Relaxed point defects in Ho3Ni6Ge2 (Im-3m)

Each is one defect in a periodic cell, named by the atoms that it adds and removes. Nearby atoms may have rearranged, and its site needn't be the most stable one. Unless it was free, the lattice is the bulk crystal's, which may come from another functional.

One interstitial C atom (CGe4Ho6Ni12), relaxed in r2SCAN with the lattice free:
23
Lattice="4.3733 4.3733 -4.3733 4.3733 4.3733 4.3733 4.3733 -4.3733 4.3733" pbc="T T T"
Ho 4.373 4.373 -1.949
Ni 2.936 2.935 -0.008
Ni 5.811 2.935 -0.008
Ni 5.811 5.81 -0.008
Ni 4.373 1.437 1.43
Ni 7.309 4.373 1.43
Ho 4.373 4.373 1.934
Ge 2.187 2.186 2.179
Ge 6.56 2.186 2.179
Ge 6.56 6.559 2.179
Ni 2.936 -0.001 2.928
Ni 5.811 -0.001 2.928
Ni 8.747 2.935 2.928
Ni 8.747 5.81 2.928
Ho 4.373 -1.942 4.366
Ni 7.309 1.437 4.366
Ho 4.373 1.941 4.366
C 4.373 4.373 4.366
Ho 6.805 4.373 4.366
Ho 10.688 4.373 4.366
Ni 5.811 -0.001 5.803
Ni 8.747 2.935 5.803
Ge 6.56 2.186 6.552
